Relaxed surfaces of Cu3NiZn (Cmmm)

Miller indices refer to the conventional cell with roughly a = 3.6 Å, b = 17.9 Å, c = 3.6 Å. A slab's termination, or an adsorbate's site, needn't be the most stable one. Unless it was free, the lattice is the bulk crystal's, which may come from another functional.

A (151) slab (24 Cu, 8 Ni and 8 Zn atoms), relaxed in RPBE:
40
Lattice="5.1505 0 0 1.2236 11.3763 0 0 0 20.5351" pbc="T T F"
Zn 5.09 2.846 6.991
Zn 2.484 7.385 7.011
Cu 1.251 0.561 7.093
Cu 3.81 0.562 7.089
Cu 1.215 5.112 7.113
Cu 3.787 5.11 7.113
Cu 1.18 9.652 7.111
Cu 3.77 9.662 7.073
Ni 2.517 2.825 7.219
Ni 5.058 7.389 7.214
Zn 2.534 1.345 9.229
Ni 5.104 1.38 9.176
Cu 3.816 3.649 9.225
Cu 1.217 3.651 9.222
Ni 2.506 5.93 9.204
Cu 1.214 8.187 9.226
Cu 3.767 8.212 9.223
Cu 2.483 10.468 9.193
Cu 5.051 10.453 9.187
Zn 5.079 5.919 9.255
Cu 1.232 2.18 11.31
Cu 3.831 2.178 11.313
Zn 2.514 4.484 11.306
Cu 3.788 6.737 11.342
Cu 1.22 6.752 11.348
Cu 2.504 8.993 11.313
Cu 5.058 9.018 11.309
Ni 3.765 11.275 11.331
Zn 6.343 11.286 11.28
Ni 5.094 4.449 11.36
Ni 2.531 3.004 13.316
Ni 1.214 9.816 13.321
Cu 1.261 0.719 13.422
Cu 3.833 0.717 13.422
Cu 1.238 5.267 13.446
Cu 3.797 5.267 13.443
Cu 5.092 7.553 13.424
Zn 5.108 2.983 13.544
Cu 2.502 7.543 13.462
Zn 3.787 9.82 13.524

A (151) slab with H added as an adsorbate (24 Cu, 1 H, 8 Ni and 8 Zn atoms), relaxed in RPBE with the first 20 atoms held:
41
Lattice="5.1505 0 0 1.2236 11.3763 0 0 0 20.5351" pbc="T T F"
Zn 5.09 2.846 5.741
Cu 1.251 0.561 5.843
Cu 3.81 0.562 5.839
Zn 2.484 7.385 5.761
Cu 3.77 9.662 5.823
Cu 1.215 5.112 5.863
Cu 3.787 5.11 5.863
Cu 1.18 9.652 5.861
Ni 2.517 2.825 5.969
Ni 5.058 7.389 5.964
Ni 5.104 1.38 7.926
Cu 2.483 10.468 7.943
Cu 5.051 10.453 7.937
Zn 2.534 1.345 7.979
Cu 3.816 3.649 7.975
Cu 1.217 3.651 7.972
Ni 2.506 5.93 7.954
Zn 5.079 5.919 8.005
Cu 1.214 8.187 7.976
Cu 3.767 8.212 7.973
Zn 2.513 4.485 10.047
Zn 6.343 11.284 10.009
Cu 1.229 2.171 10.066
Cu 3.835 2.17 10.071
Ni 5.095 4.448 10.105
Cu 3.788 6.736 10.08
Cu 1.218 6.758 10.091
Cu 2.496 9 10.063
Cu 5.059 9.026 10.06
Ni 3.765 11.284 10.088
Ni 2.531 2.999 12.053
Ni 1.203 9.86 12.104
Cu 1.259 0.731 12.209
Cu 3.826 0.731 12.214
Cu 1.241 5.273 12.186
Cu 3.791 5.281 12.182
Cu 2.493 7.552 12.195
Cu 5.091 7.555 12.154
Zn 3.78 9.808 12.241
Zn 5.105 3.018 12.276
H 6.343 11.206 13.067

A (151) slab with H added as an adsorbate (24 Cu, 1 H, 8 Ni and 8 Zn atoms), relaxed in RPBE with the first 20 atoms held:
41
Lattice="5.1505 0 0 1.2236 11.3763 0 0 0 20.5351" pbc="T T F"
Zn 5.09 2.846 5.741
Cu 1.251 0.561 5.843
Cu 3.81 0.562 5.839
Zn 2.484 7.385 5.761
Cu 3.77 9.662 5.823
Cu 1.215 5.112 5.863
Cu 3.787 5.11 5.863
Cu 1.18 9.652 5.861
Ni 2.517 2.825 5.969
Ni 5.058 7.389 5.964
Ni 5.104 1.38 7.926
Cu 2.483 10.468 7.943
Cu 5.051 10.453 7.937
Zn 2.534 1.345 7.979
Cu 3.816 3.649 7.975
Cu 1.217 3.651 7.972
Ni 2.506 5.93 7.954
Zn 5.079 5.919 8.005
Cu 1.214 8.187 7.976
Cu 3.767 8.212 7.973
Zn 2.519 4.489 10.044
Cu 5.047 9.019 10.045
Zn 6.34 11.278 10.038
Cu 1.231 2.182 10.053
Cu 3.83 2.182 10.058
Ni 5.095 4.443 10.098
Cu 1.214 6.747 10.083
Cu 3.784 6.754 10.124
Cu 2.496 8.994 10.056
Ni 3.765 11.274 10.083
Ni 2.53 3.002 12.055
Ni 1.185 9.815 12.129
Cu 1.246 0.73 12.158
Cu 3.826 0.729 12.164
Cu 1.233 5.244 12.169
Cu 3.789 5.283 12.183
Cu 2.478 7.552 12.247
Cu 5.067 7.556 12.197
Zn 5.098 2.991 12.291
Zn 3.767 9.847 12.256
H 1.162 8.462 13.077

A (151) slab with CH3 added as an adsorbate (1 C, 24 Cu, 3 H, 8 Ni and 8 Zn atoms), relaxed in RPBE with the first 20 atoms held:
44
Lattice="5.1505 0 0 1.2236 11.3763 0 0 0 20.5351" pbc="T T F"
Zn 5.09 2.846 5.741
Cu 1.251 0.561 5.843
Cu 3.81 0.562 5.839
Zn 2.484 7.385 5.761
Cu 3.77 9.662 5.823
Cu 1.215 5.112 5.863
Cu 3.787 5.11 5.863
Cu 1.18 9.652 5.861
Ni 2.517 2.825 5.969
Ni 5.058 7.389 5.964
Ni 5.104 1.38 7.926
Cu 2.483 10.468 7.943
Cu 5.051 10.453 7.937
Zn 2.534 1.345 7.979
Cu 3.816 3.649 7.975
Cu 1.217 3.651 7.972
Ni 2.506 5.93 7.954
Zn 5.079 5.919 8.005
Cu 1.214 8.187 7.976
Cu 3.767 8.212 7.973
Cu 2.502 8.995 10.049
Cu 5.054 9.019 10.047
Zn 6.339 11.294 10.015
Cu 1.246 2.189 10.063
Cu 3.81 2.189 10.068
Zn 2.514 4.468 10.06
Ni 5.095 4.466 10.11
Cu 1.224 6.743 10.111
Cu 3.782 6.722 10.106
Ni 3.761 11.273 10.071
Cu 1.263 0.71 12.15
Ni 1.206 9.824 12.054
Cu 3.827 0.708 12.153
Zn 5.103 2.945 12.183
Ni 2.528 3.043 12.178
Cu 1.242 5.254 12.217
Cu 3.788 5.26 12.221
Cu 5.088 7.548 12.157
Cu 2.501 7.594 12.183
Zn 3.791 9.824 12.268
C 2.52 4.352 13.897
H 2.519 3.3 14.261
H 1.638 4.834 14.359
H 3.399 4.836 14.362

A (151) slab with CH3 added as an adsorbate (1 C, 24 Cu, 3 H, 8 Ni and 8 Zn atoms), relaxed in RPBE with the first 20 atoms held:
44
Lattice="5.1505 0 0 1.2236 11.3763 0 0 0 20.5351" pbc="T T F"
Zn 5.09 2.846 5.741
Cu 1.251 0.561 5.843
Cu 3.81 0.562 5.839
Zn 2.484 7.385 5.761
Cu 3.77 9.662 5.823
Cu 1.215 5.112 5.863
Cu 3.787 5.11 5.863
Cu 1.18 9.652 5.861
Ni 2.517 2.825 5.969
Ni 5.058 7.389 5.964
Ni 5.104 1.38 7.926
Cu 2.483 10.468 7.943
Cu 5.051 10.453 7.937
Zn 2.534 1.345 7.979
Cu 3.816 3.649 7.975
Cu 1.217 3.651 7.972
Ni 2.506 5.93 7.954
Zn 5.079 5.919 8.005
Cu 1.214 8.187 7.976
Cu 3.767 8.212 7.973
Zn 6.343 11.298 10.019
Cu 1.248 2.193 10.075
Cu 3.813 2.193 10.078
Ni 5.098 4.448 10.095
Zn 2.517 4.451 10.077
Cu 1.227 6.748 10.091
Cu 3.785 6.729 10.087
Cu 2.505 8.998 10.053
Cu 5.057 9.02 10.051
Ni 3.765 11.279 10.071
Cu 1.263 0.708 12.15
Ni 1.213 9.818 12.056
Cu 3.835 0.707 12.151
Zn 5.111 2.984 12.225
Cu 1.235 5.282 12.174
Cu 3.803 5.284 12.179
Cu 2.502 7.559 12.195
Cu 5.092 7.558 12.159
Ni 2.537 3.023 12.315
Zn 3.789 9.82 12.267
C 2.566 3.279 14.3
H 2.596 2.253 14.697
H 1.667 3.78 14.683
H 3.443 3.826 14.673
